Relaxed structures from a DFT study of Ru substituting for Si at the (110) twin boundary in MnP-type NiSi

They can include metastable forms and reference structures, such as a clean host or a free molecule. Learned potentials proposed many of the starting structures, and made any amorphous part.

A periodic cell (Ni48RuSi47), relaxed in r2SCAN:
96
Lattice="10.2221 0 0 0 10.034 0 0 0 11.1379" pbc="T T T"
Si 0.938 4.221 0.417
Si 6.02 4.179 0.432
Si 0.939 7.489 0.416
Si 6.02 7.529 0.432
Si 6.069 0.837 0.466
Ru 0.707 0.836 0.867
Ni 2.577 2.645 1.018
Ni 7.617 2.57 1.041
Ni 2.548 5.854 1.036
Ni 7.596 5.853 1.018
Ni 2.579 9.064 1.017
Ni 7.617 9.137 1.041
Ni 5.082 2.503 1.711
Ni 5.075 5.855 1.719
Ni 10.196 5.856 1.716
Ni 5.082 9.206 1.71
Ni 10.077 2.87 1.847
Ni 10.075 8.835 1.845
Si 8.69 0.836 2.123
Si 3.363 0.838 2.171
Si 3.504 4.201 2.335
Si 3.503 7.509 2.334
Si 8.49 4.29 2.386
Si 8.489 7.418 2.386
Si 1.632 2.538 3.164
Si 6.769 2.481 3.214
Si 1.631 9.172 3.162
Si 6.769 9.228 3.213
Si 1.678 5.855 3.252
Si 6.705 5.854 3.287
Ni 0.079 0.838 3.732
Ni 5.115 0.836 3.772
Ni 5.158 4.162 3.85
Ni 5.157 7.546 3.85
Ni 0.03 4.278 3.888
Ni 0.031 7.431 3.888
Ni 2.588 0.838 4.448
Ni 7.74 0.838 4.465
Ni 2.606 4.163 4.516
Ni 7.684 4.168 4.54
Ni 2.606 7.548 4.516
Ni 7.684 7.542 4.54
Si 4.193 2.483 5.092
Si 9.334 2.514 5.056
Si 4.198 5.855 5.102
Si 4.194 9.227 5.093
Si 9.334 9.196 5.055
Si 9.276 5.855 5.171
Si 0.922 0.838 5.975
Si 6.042 0.837 5.968
Si 0.925 4.195 6.04
Si 0.925 7.513 6.04
Si 6.016 4.166 6.054
Si 6.016 7.541 6.054
Ni 2.521 2.493 6.616
Ni 7.646 2.491 6.596
Ni 2.528 5.854 6.616
Ni 7.607 5.854 6.648
Ni 2.521 9.215 6.616
Ni 7.646 9.215 6.597
Ni 5.078 2.477 7.289
Ni 10.202 2.501 7.266
Ni 5.084 5.854 7.304
Ni 10.177 5.855 7.327
Ni 5.079 9.233 7.289
Ni 10.202 9.208 7.266
Si 3.455 0.838 7.922
Si 8.605 0.837 7.884
Si 3.48 4.173 7.868
Si 8.59 4.163 7.883
Si 3.48 7.536 7.867
Si 8.589 7.546 7.885
Si 1.642 2.487 8.835
Si 6.769 2.487 8.798
Si 1.642 5.854 8.8
Si 6.775 5.854 8.842
Si 1.643 9.223 8.835
Si 6.77 9.22 8.799
Ni 0.054 0.837 9.364
Ni 5.16 0.837 9.4
Ni 0.044 4.155 9.4
Ni 5.171 4.172 9.376
Ni 5.17 7.536 9.376
Ni 0.045 7.553 9.4
Ni 2.614 4.202 10.047
Ni 2.615 7.509 10.046
Ni 2.582 0.838 10.134
Ni 7.733 0.838 10.084
Ni 7.736 4.143 10.073
Ni 7.736 7.565 10.074
Si 4.234 5.855 10.646
Si 9.29 5.854 10.634
Si 4.213 2.51 10.651
Si 4.214 9.199 10.651
Si 9.432 2.419 10.776
Si 9.43 9.29 10.774

A periodic cell (Ni72RuSi71), relaxed in r2SCAN with the first 24 atoms held:
144
Lattice="5.5689 6.1081 0 -5.5689 6.1081 0 0 0 25.0817" pbc="T T T"
Ni -0.311 5.533 0.007
Ni -0.311 11.641 0.007
Si -0.963 3.313 0.412
Si -0.963 9.421 0.412
Si -1.763 7.01 0.972
Si 3.806 7.011 0.972
Ni 0.387 1.621 1.335
Ni -2.457 4.832 1.305
Ni 3.112 4.832 1.305
Ni 0.387 7.729 1.335
Si -4.619 5.471 1.932
Si 0.95 5.47 1.932
Si -1.834 2.417 23.15
Si -1.834 8.524 23.15
Ni -2.398 4.675 23.747
Ni 3.171 4.675 23.747
Ni 0.327 1.778 23.777
Ni 0.327 7.886 23.777
Si 1.022 3.957 24.109
Si 1.022 10.065 24.109
Si -3.747 6.367 24.67
Si 1.822 6.367 24.67
Ni -3.096 8.587 25.075
Ni 2.473 8.587 25.075
Si 1.888 3.083 2.24
Si 1.89 9.191 2.24
Ni -0.349 3.762 2.733
Ni -0.347 9.869 2.733
Ni -3.114 6.9 2.862
Ni 2.456 6.9 2.864
Si -0.905 1.533 3.275
Si -0.908 7.639 3.271
Si -1.86 5.164 3.641
Si 3.713 5.163 3.635
Ni -2.444 2.938 4.2
Ni -5.228 5.919 4.164
Ni 0.339 5.917 4.165
Ni -2.445 9.045 4.199
Si 0.938 3.659 4.652
Si 0.938 9.771 4.654
Si -3.72 7.337 5.092
Si 1.854 7.337 5.089
Ni -0.345 1.957 5.538
Ni -0.347 8.068 5.524
Ni -3.127 5.075 5.592
Ni 2.444 5.08 5.579
Si -0.931 5.801 6.08
Si 4.644 5.791 6.077
Si -1.861 3.358 6.469
Si -1.866 9.467 6.466
Ni 0.33 4.076 6.947
Ni -2.457 7.198 6.998
Ni 3.125 7.195 7.002
Ni 0.333 10.178 6.957
Si 0.923 7.92 7.436
Si 0.91 1.828 7.471
Si -3.741 5.499 7.887
Si 1.832 5.491 7.875
Ni -0.345 6.215 8.34
Ni 2.432 3.233 8.376
Ni 5.223 6.228 8.35
Ni 2.437 9.347 8.371
Si -0.916 3.989 8.916
Si -0.949 10.117 8.9
Si -1.888 7.621 9.242
Si 3.688 7.639 9.266
Ni 0.298 8.385 9.632
Ni 0.33 2.253 9.726
Ni 3.117 5.429 9.744
Ni -2.443 5.394 9.788
Si 0.908 6.049 10.316
Si -4.74 6.068 10.352
Si 1.92 3.713 10.635
Si 1.806 9.842 10.592
Ni 2.272 7.666 11.11
Ni -3.139 7.497 11.178
Ni -0.297 4.23 11.25
Ni -0.332 10.362 11.262
Si -1.002 8.191 11.538
Si -1.112 2 11.603
Si -1.785 5.795 12.089
Ru 3.66 5.918 12.377
Ni -2.471 3.621 12.524
Ni 0.337 6.673 12.544
Ni 0.463 0.639 12.59
Ni 3.116 3.468 12.568
Si 0.974 2.807 12.916
Si 0.946 8.924 12.944
Si -3.733 5.225 13.544
Si 1.777 5.191 13.484
Ni -0.369 4.493 13.865
Ni -3.062 7.407 13.887
Ni -0.322 10.57 13.902
Ni 2.371 7.518 13.994
Si 4.595 6.776 14.393
Si -0.9 6.755 14.471
Si -1.882 3.087 14.804
Si -1.851 9.135 14.814
Ni 0.332 2.346 15.238
Ni 0.355 8.48 15.321
Ni 3.122 5.321 15.354
Ni -2.415 5.356 15.436
Si 0.903 4.586 15.806
Si 0.936 10.71 15.83
Si 1.858 7.043 16.222
Si -3.716 7.077 16.178
Ni 2.443 3.19 16.736
Ni -0.33 6.319 16.724
Ni 5.223 6.313 16.663
Ni 2.454 9.296 16.761
Si -0.917 2.453 17.195
Si -0.94 8.568 17.223
Si -1.837 4.893 17.646
Si 3.716 4.904 17.608
Ni 0.352 4.162 18.085
Ni -2.45 7.149 18.133
Ni 3.136 7.156 18.143
Ni 0.348 10.268 18.083
Si -4.654 6.428 18.6
Si 0.937 6.432 18.624
Si 1.859 2.756 19.006
Si 1.859 8.865 19.018
Ni -0.333 2.041 19.508
Ni -3.126 5.024 19.543
Ni 2.451 5.024 19.542
Ni -0.335 8.143 19.509
Si -0.926 4.298 19.992
Si -0.927 10.403 19.987
Si -1.844 6.721 20.431
Si 3.731 6.724 20.433
Ni -2.437 2.875 20.92
Ni -5.223 6.002 20.878
Ni 0.346 6.002 20.886
Ni -2.437 8.978 20.913
Si 0.937 2.118 21.449
Si 0.936 8.227 21.452
Si -3.691 4.593 21.807
Si 1.883 4.591 21.806
Ni -0.327 3.849 22.216
Ni -0.33 9.957 22.218
Ni -3.131 6.818 22.349
Ni 2.439 6.817 22.349
Si -0.895 6.136 22.845
Si 4.675 6.136 22.841

A periodic cell (Ni72RuSi71), relaxed in r2SCAN with the first 24 atoms held:
144
Lattice="5.5689 6.1081 0 -5.5689 6.1081 0 0 0 25.0817" pbc="T T T"
Ni -0.311 5.533 0.007
Ni -0.311 11.641 0.007
Si -0.963 3.313 0.412
Si -0.963 9.421 0.412
Si -1.763 7.01 0.972
Si 3.806 7.011 0.972
Ni 0.387 1.621 1.335
Ni -2.457 4.832 1.305
Ni 3.112 4.832 1.305
Ni 0.387 7.729 1.335
Si -4.619 5.471 1.932
Si 0.95 5.47 1.932
Si -1.834 2.417 23.15
Si -1.834 8.524 23.15
Ni -2.398 4.675 23.747
Ni 3.171 4.675 23.747
Ni 0.327 1.778 23.777
Ni 0.327 7.886 23.777
Si 1.022 3.957 24.109
Si 1.022 10.065 24.109
Si -3.747 6.367 24.67
Si 1.822 6.367 24.67
Ni -3.096 8.587 25.075
Ni 2.473 8.587 25.075
Si 1.891 3.085 2.242
Si 1.883 9.195 2.24
Ni -0.346 3.767 2.735
Ni -0.351 9.879 2.735
Ni -3.112 6.906 2.865
Ni 2.45 6.91 2.865
Si -0.913 1.54 3.266
Si -0.9 7.655 3.284
Si -1.847 5.178 3.634
Si 3.713 5.179 3.641
Ni -2.445 2.953 4.194
Ni -5.227 5.938 4.164
Ni 0.345 5.937 4.176
Ni -2.434 9.063 4.205
Si 0.95 3.681 4.647
Si 0.937 9.784 4.652
Si -3.707 7.36 5.095
Si 1.85 7.36 5.099
Ni -0.344 1.983 5.517
Ni -3.127 5.109 5.565
Ni 2.448 5.102 5.594
Ni -0.335 8.084 5.568
Si -0.94 5.83 6.086
Si 4.639 5.833 6.077
Si -1.858 3.394 6.451
Si -1.841 9.501 6.469
Ni 0.341 4.123 6.931
Ni 0.339 10.226 6.946
Ni -2.443 7.237 7.025
Ni 3.121 7.238 6.995
Si 0.929 1.85 7.423
Si 0.919 7.998 7.517
Si -3.735 5.538 7.862
Si 1.844 5.541 7.888
Ni 2.443 3.279 8.33
Ni 5.22 6.255 8.339
Ni -0.355 6.31 8.353
Ni 2.447 9.401 8.377
Si -0.949 4.055 8.841
Si -0.905 10.121 8.944
Si 3.696 7.67 9.249
Si -1.85 7.747 9.374
Ni 0.308 2.309 9.618
Ni -2.437 5.492 9.747
Ni 3.133 5.441 9.817
Ni 0.325 8.386 9.806
Si -4.668 6.143 10.296
Si 0.93 6.151 10.264
Si 1.764 3.738 10.483
Si 1.846 9.906 10.582
Ni -0.362 4.415 11.093
Ni -3.222 7.626 11.178
Ni 2.44 7.644 11.175
Ni -0.294 10.516 11.193
Si -0.928 2.254 11.589
Si -1.755 5.983 12.009
Si 3.792 6.043 12.104
Ni 3.041 3.966 12.211
Ni -2.412 3.718 12.493
Ni 0.513 6.483 12.478
Ni 0.343 0.605 12.561
Ru -1.193 8.239 12.736
Si 1.03 8.859 12.731
Si 1.194 2.744 12.966
Si -3.809 5.17 13.484
Si 1.83 5.175 13.555
Ni -0.31 4.373 13.824
Ni 2.494 7.384 13.828
Ni -0.386 10.618 13.846
Ni -3.188 7.28 14.05
Si -0.897 6.567 14.423
Si 4.636 6.701 14.489
Si -1.859 2.99 14.757
Si -1.916 9.177 14.762
Ni 0.332 8.388 15.145
Ni 0.361 2.303 15.279
Ni -2.454 5.239 15.399
Ni 3.118 5.29 15.438
Si 0.9 4.535 15.808
Si 0.877 10.616 15.781
Si 1.83 7.036 16.14
Si -3.733 6.966 16.24
Ni 2.446 3.117 16.722
Ni -0.348 6.268 16.689
Ni 5.224 6.252 16.721
Ni 2.446 9.252 16.706
Si -0.913 8.514 17.127
Si -0.931 2.404 17.185
Si 3.714 4.824 17.643
Si -1.864 4.85 17.627
Ni 0.336 4.115 18.066
Ni -2.433 7.112 18.134
Ni 3.114 7.104 18.096
Ni 0.342 10.219 18.07
Si -4.636 6.386 18.622
Si 0.923 6.387 18.598
Si 1.864 2.723 18.995
Si 1.867 8.829 18.986
Ni -0.335 2.001 19.491
Ni 2.441 4.991 19.541
Ni -0.331 8.111 19.476
Ni -3.124 4.986 19.552
Si -0.924 4.264 19.982
Si -0.919 10.373 19.986
Si -1.84 6.699 20.425
Si 3.72 6.698 20.416
Ni -2.442 2.846 20.909
Ni -5.227 5.98 20.885
Ni 0.345 5.981 20.874
Ni -2.439 8.959 20.909
Si 0.93 2.099 21.442
Si 0.925 8.207 21.433
Si -3.684 4.575 21.807
Si 1.884 4.578 21.804
Ni -0.325 3.838 22.214
Ni -0.325 9.946 22.215
Ni -3.128 6.808 22.347
Ni 2.44 6.812 22.342
Si -0.891 6.132 22.837
Si 4.674 6.134 22.842

A periodic cell (Ni72RuSi71), relaxed in r2SCAN with the first 24 atoms held:
144
Lattice="5.5689 6.1081 0 -5.5689 6.1081 0 0 0 25.0817" pbc="T T T"
Ni -0.311 5.533 0.007
Ni -0.311 11.641 0.007
Si -0.963 3.313 0.412
Si -0.963 9.421 0.412
Si -1.763 7.01 0.972
Si 3.806 7.011 0.972
Ni 0.387 1.621 1.335
Ni -2.457 4.832 1.305
Ni 3.112 4.832 1.305
Ni 0.387 7.729 1.335
Si -4.619 5.471 1.932
Si 0.95 5.47 1.932
Si -1.834 2.417 23.15
Si -1.834 8.524 23.15
Ni -2.398 4.675 23.747
Ni 3.171 4.675 23.747
Ni 0.327 1.778 23.777
Ni 0.327 7.886 23.777
Si 1.022 3.957 24.109
Si 1.022 10.065 24.109
Si -3.747 6.367 24.67
Si 1.822 6.367 24.67
Ni -3.096 8.587 25.075
Ni 2.473 8.587 25.075
Si 1.885 3.085 2.237
Si 1.886 9.192 2.241
Ni -0.354 3.766 2.73
Ni -0.351 9.871 2.735
Ni -3.117 6.904 2.86
Ni 2.449 6.905 2.872
Si -0.914 1.541 3.274
Si -0.908 7.644 3.276
Si -1.857 5.171 3.636
Si 3.708 5.17 3.632
Ni -2.453 2.943 4.202
Ni -5.236 5.929 4.157
Ni 0.337 5.928 4.173
Ni -2.447 9.054 4.195
Si 0.931 3.661 4.643
Si 0.932 9.775 4.654
Si -3.725 7.349 5.088
Si 1.847 7.351 5.117
Ni -0.359 1.965 5.534
Ni -0.347 8.076 5.542
Ni -3.136 5.093 5.57
Ni 2.429 5.093 5.574
Si -0.95 5.823 6.081
Si 4.625 5.812 6.066
Si -1.859 9.486 6.447
Si -1.878 3.369 6.464
Ni 0.301 4.105 6.925
Ni 0.322 10.202 6.943
Ni -2.456 7.221 6.993
Ni 3.101 7.198 7.039
Si 0.924 1.865 7.449
Si 0.878 7.974 7.512
Si -3.736 5.519 7.85
Si 1.771 5.519 7.857
Ni 2.423 3.29 8.291
Ni 5.258 6.267 8.292
Ni -0.403 6.266 8.371
Ni 2.427 9.388 8.371
Si -0.865 4.03 8.949
Si -0.993 10.094 8.901
Si 3.762 7.769 9.241
Si -2.046 7.689 9.333
Ni 3.211 5.649 9.596
Ni 0.372 2.268 9.724
Ni -2.502 5.361 9.769
Ni 0.213 8.299 9.779
Si 0.977 5.921 10.281
Si -4.79 5.994 10.282
Si 1.757 9.772 10.605
Ru 2.212 3.768 10.848
Ni -3.266 7.311 11.236
Ni 2.361 7.563 11.165
Ni -0.473 10.368 11.2
Ni -0.317 4.301 11.264
Si -1.067 2.134 11.595
Si -1.287 8.282 11.693
Si 3.668 5.838 12.023
Si -1.829 5.765 12.055
Ni -2.515 3.609 12.539
Ni 0.256 6.739 12.459
Ni 0.261 0.558 12.557
Si 1.068 2.789 12.739
Si 0.895 8.937 12.923
Ni 3.28 3.777 13.017
Si 1.669 5.241 13.385
Si -3.757 5.265 13.525
Ni -0.405 4.481 13.85
Ni -3.045 7.436 13.841
Ni 2.414 7.403 13.809
Ni -0.246 10.62 14.012
Si 4.595 6.753 14.434
Si -0.88 6.741 14.456
Si -1.897 3.018 14.762
Si -1.777 9.081 14.957
Ni 0.347 2.343 15.225
Ni 3.096 5.255 15.269
Ni 0.405 8.447 15.327
Ni -2.396 5.338 15.41
Si 0.898 4.553 15.786
Si 1.004 10.694 15.865
Si -3.691 7.069 16.146
Si 1.908 7.001 16.159
Ni -0.309 6.285 16.711
Ni 5.241 6.28 16.667
Ni 2.486 9.252 16.749
Ni 2.44 3.173 16.78
Si -0.899 2.426 17.172
Si -0.907 8.536 17.245
Si -1.827 4.866 17.634
Si 3.721 4.892 17.581
Ni 0.358 4.137 18.08
Ni -2.439 7.118 18.125
Ni 3.151 7.131 18.128
Ni 0.365 10.25 18.093
Si -4.638 6.409 18.596
Si 0.956 6.412 18.606
Si 1.866 2.726 19.019
Si 1.883 8.846 19.011
Ni -0.326 2.02 19.495
Ni -3.113 5.011 19.545
Ni 2.464 5 19.524
Ni -0.32 8.123 19.505
Si -0.914 4.28 19.989
Si -0.918 10.385 19.989
Si -1.836 6.71 20.43
Si 3.732 6.709 20.425
Ni -2.428 2.864 20.918
Ni -5.219 5.989 20.873
Ni 0.356 5.99 20.875
Ni -2.43 8.97 20.918
Si 0.936 2.108 21.445
Si 0.941 8.218 21.45
Si -3.684 4.584 21.805
Si 1.889 4.584 21.801
Ni -0.322 3.843 22.218
Ni -0.324 9.952 22.22
Ni -3.126 6.811 22.346
Ni 2.445 6.81 22.346
Si -0.888 6.133 22.839
Si 4.679 6.134 22.837

A periodic cell (Ni72RuSi71), relaxed in r2SCAN with the first 24 atoms held:
144
Lattice="5.5689 6.1081 0 -5.5689 6.1081 0 0 0 25.0817" pbc="T T T"
Ni -0.311 5.533 0.007
Ni -0.311 11.641 0.007
Si -0.963 3.313 0.412
Si -0.963 9.421 0.412
Si -1.763 7.01 0.972
Si 3.806 7.011 0.972
Ni 0.387 1.621 1.335
Ni -2.457 4.832 1.305
Ni 3.112 4.832 1.305
Ni 0.387 7.729 1.335
Si -4.619 5.471 1.932
Si 0.95 5.47 1.932
Si -1.834 2.417 23.15
Si -1.834 8.524 23.15
Ni -2.398 4.675 23.747
Ni 3.171 4.675 23.747
Ni 0.327 1.778 23.777
Ni 0.327 7.886 23.777
Si 1.022 3.957 24.109
Si 1.022 10.065 24.109
Si -3.747 6.367 24.67
Si 1.822 6.367 24.67
Ni -3.096 8.587 25.075
Ni 2.473 8.587 25.075
Si 1.887 3.089 2.246
Si 1.877 9.197 2.239
Ni -0.353 3.769 2.719
Ni -0.358 9.882 2.738
Ni -3.124 6.916 2.849
Ni 2.45 6.912 2.855
Si -0.92 1.548 3.268
Si -0.911 7.667 3.281
Si -1.865 5.179 3.603
Si 3.7 5.179 3.646
Ni 0.351 5.954 4.133
Ni -2.45 2.964 4.189
Ni -5.249 5.934 4.16
Ni -2.443 9.063 4.214
Si 0.945 3.698 4.635
Si 0.923 9.776 4.655
Si -3.767 7.375 5.063
Si 1.87 7.363 5.092
Ni -0.363 1.999 5.518
Ni -3.155 5.109 5.548
Ni 2.44 5.128 5.596
Ni -0.342 8.088 5.576
Si -1.006 5.817 5.94
Si 4.631 5.845 6.087
Si -1.838 3.418 6.466
Si -1.867 9.532 6.486
Ni 0.339 4.155 6.879
Ni -2.51 7.288 6.917
Ni 3.134 7.246 7.027
Ni 0.346 10.252 6.959
Si 1.002 8.035 7.438
Si 0.901 1.92 7.464
Si -3.707 5.579 7.856
Si 1.706 5.603 8.014
Ni -0.458 6.41 7.995
Ni 5.245 6.285 8.347
Ni 2.424 3.321 8.395
Ni 2.521 9.442 8.373
Si -0.733 4.105 8.937
Si -0.945 10.207 8.909
Si -1.844 7.705 9.212
Si 3.688 7.693 9.284
Ni 0.367 8.529 9.583
Ni 0.345 2.238 9.749
Ni -2.357 5.492 9.734
Ni 3.119 5.473 9.776
Ru 0.394 5.951 10.239
Si -4.612 6.078 10.297
Si 1.773 3.873 10.62
Si 1.938 9.823 10.603
Ni -3.08 7.519 11.218
Ni 2.335 7.482 11.19
Ni -0.243 10.403 11.264
Ni -0.293 3.955 11.495
Si -0.864 8.143 11.472
Si -1.111 1.961 11.642
Si -1.628 5.743 12.007
Si 3.729 5.744 12.067
Ni 0.328 0.478 12.539
Ni 3.146 3.546 12.507
Ni -2.486 3.558 12.589
Ni 0.363 6.709 12.754
Si 0.994 2.721 12.946
Si 0.979 8.901 12.956
Si -3.752 5.18 13.488
Si 1.831 5.161 13.518
Ni -0.338 4.478 13.932
Ni -3.12 7.362 13.888
Ni 2.527 7.368 13.88
Ni -0.364 10.575 13.897
Si -0.989 6.71 14.514
Si 4.669 6.732 14.47
Si -1.852 3.01 14.809
Si -1.893 9.13 14.782
Ni 0.345 8.408 15.242
Ni 0.369 2.339 15.309
Ni -2.46 5.292 15.422
Ni 3.149 5.313 15.422
Si 0.943 4.572 15.836
Si 0.906 10.646 15.818
Si -3.703 7.035 16.202
Si 1.867 7.037 16.184
Ni -0.334 6.281 16.732
Ni 5.247 6.281 16.715
Ni 2.45 9.26 16.749
Ni 2.459 3.156 16.76
Si -0.927 2.426 17.211
Si -0.92 8.535 17.185
Si -1.848 4.859 17.645
Si 3.734 4.863 17.641
Ni 0.353 4.13 18.087
Ni -2.433 7.121 18.141
Ni 3.134 7.118 18.136
Ni 0.355 10.241 18.085
Si -4.632 6.403 18.626
Si 0.94 6.403 18.627
Si 1.868 2.731 19.016
Si 1.87 8.841 19.01
Ni -0.328 2.015 19.507
Ni -0.327 8.121 19.497
Ni -3.115 5.004 19.557
Ni 2.456 5.002 19.551
Si -0.916 4.275 19.998
Si -0.913 10.382 19.995
Si -1.833 6.707 20.436
Si 3.732 6.707 20.434
Ni -2.435 2.859 20.92
Ni -5.219 5.988 20.89
Ni 0.351 5.989 20.889
Ni -2.432 8.967 20.918
Si 0.934 8.215 21.447
Si 0.937 2.107 21.451
Si -3.685 4.58 21.811
Si 1.887 4.581 21.809
Ni -0.324 3.841 22.221
Ni -0.325 9.95 22.221
Ni 2.442 6.811 22.35
Ni -3.127 6.81 22.351
Si -0.892 6.135 22.845
Si 4.676 6.134 22.846

A periodic cell (Ni72RuSi71), relaxed in r2SCAN with the first 24 atoms held:
144
Lattice="5.5689 6.1081 0 -5.5689 6.1081 0 0 0 25.0817" pbc="T T T"
Ni -0.311 5.533 0.007
Ni -0.311 11.641 0.007
Si -0.963 3.313 0.412
Si -0.963 9.421 0.412
Si -1.763 7.01 0.972
Si 3.806 7.011 0.972
Ni 0.387 1.621 1.335
Ni -2.457 4.832 1.305
Ni 3.112 4.832 1.305
Ni 0.387 7.729 1.335
Si -4.619 5.471 1.932
Si 0.95 5.47 1.932
Si -1.834 2.417 23.15
Si -1.834 8.524 23.15
Ni -2.398 4.675 23.747
Ni 3.171 4.675 23.747
Ni 0.327 1.778 23.777
Ni 0.327 7.886 23.777
Si 1.022 3.957 24.109
Si 1.022 10.065 24.109
Si -3.747 6.367 24.67
Si 1.822 6.367 24.67
Ni -3.096 8.587 25.075
Ni 2.473 8.587 25.075
Si 1.898 3.078 2.236
Si 1.888 9.188 2.238
Ni -0.34 3.756 2.719
Ni -0.343 9.865 2.739
Ni -3.107 6.897 2.856
Ni 2.463 6.89 2.864
Si -0.899 1.525 3.275
Si -0.893 7.627 3.27
Si -1.847 5.158 3.631
Si 3.721 5.161 3.655
Ni -2.435 2.932 4.183
Ni -5.222 5.909 4.161
Ni 0.359 5.904 4.163
Ni -2.425 9.038 4.196
Si 0.956 3.648 4.632
Si 0.952 9.769 4.659
Si -3.717 7.328 5.071
Si 1.873 7.326 5.092
Ni -0.33 1.942 5.524
Ni -0.311 8.066 5.52
Ni -3.114 5.068 5.566
Ni 2.468 5.06 5.609
Si -0.934 5.808 6.062
Si 4.689 5.802 6.117
Si -1.848 3.35 6.433
Si -1.789 9.481 6.451
Ni 0.324 4.094 6.872
Ni -2.424 7.235 6.911
Ni 3.134 7.191 7.003
Ni 0.388 10.191 6.993
Si 0.97 1.788 7.451
Si 0.888 7.927 7.486
Si -3.57 5.515 7.92
Si 1.783 5.563 7.875
Ni 2.371 3.413 8.197
Ni 2.514 9.264 8.348
Ni 5.317 6.129 8.398
Ni -0.397 6.206 8.351
Si -0.772 3.856 8.857
Si -1.008 9.917 8.917
Si 3.766 7.556 9.267
Ru -2.374 7.59 9.529
Ni 0.467 2.146 9.69
Ni 0.332 8.297 9.711
Ni -2.316 5.091 9.766
Ni 3.146 5.372 9.784
Si 0.907 6.023 10.28
Si -4.417 6.094 10.358
Si 2.05 3.523 10.592
Si 1.825 9.719 10.571
Ni -0.185 4.23 11.248
Ni 2.404 7.508 11.204
Ni -0.305 10.422 11.2
Si -1.156 8.261 11.478
Si -1.012 2.121 11.572
Si -1.734 5.837 11.825
Ni -3.331 7.569 11.806
Si 3.741 5.821 12.067
Ni -2.434 3.684 12.486
Ni 0.278 6.752 12.528
Ni 0.201 0.539 12.616
Ni 3.129 3.705 12.637
Si 0.934 8.994 12.879
Si 0.916 2.868 13.078
Si -3.668 5.404 13.432
Si 1.764 5.32 13.504
Ni -0.392 4.588 13.888
Ni 2.408 7.509 13.883
Ni -0.316 10.678 13.887
Ni -3.193 7.602 14.201
Si -0.989 6.848 14.447
Si 4.588 6.854 14.506
Si -1.915 3.139 14.78
Si -1.815 9.276 14.839
Ni 0.347 8.559 15.266
Ni 0.285 2.46 15.373
Ni -2.464 5.413 15.417
Ni 3.096 5.421 15.425
Si 0.89 4.683 15.821
Si 0.907 10.785 15.809
Si 1.819 7.144 16.192
Si -3.786 7.099 16.309
Ni 2.429 3.238 16.733
Ni -0.363 6.384 16.723
Ni 5.193 6.367 16.744
Ni 2.412 9.371 16.748
Si -0.998 2.515 17.24
Si -0.937 8.619 17.216
Si 3.699 4.927 17.642
Si -1.869 4.956 17.64
Ni 0.327 4.192 18.078
Ni 3.095 7.185 18.14
Ni 0.33 10.317 18.102
Ni -2.449 7.204 18.173
Si 0.909 6.461 18.625
Si -4.656 6.467 18.651
Si 1.837 2.799 19.017
Si 1.84 8.905 19.013
Ni -0.355 2.069 19.524
Ni 2.426 5.051 19.55
Ni -0.348 8.176 19.52
Ni -3.136 5.055 19.563
Si -0.942 4.323 19.991
Si -0.949 10.429 20.001
Si 3.713 6.745 20.439
Si -1.844 6.744 20.451
Ni -2.448 2.893 20.921
Ni -5.237 6.017 20.896
Ni 0.338 6.02 20.888
Ni -2.45 8.999 20.922
Si 0.93 2.132 21.458
Si 0.931 8.241 21.453
Si -3.7 4.604 21.816
Si 1.869 4.605 21.812
Ni -0.337 3.86 22.217
Ni -0.338 9.967 22.222
Ni -3.14 6.827 22.358
Ni 2.428 6.828 22.354
Si -0.901 6.143 22.847
Si 4.663 6.144 22.85
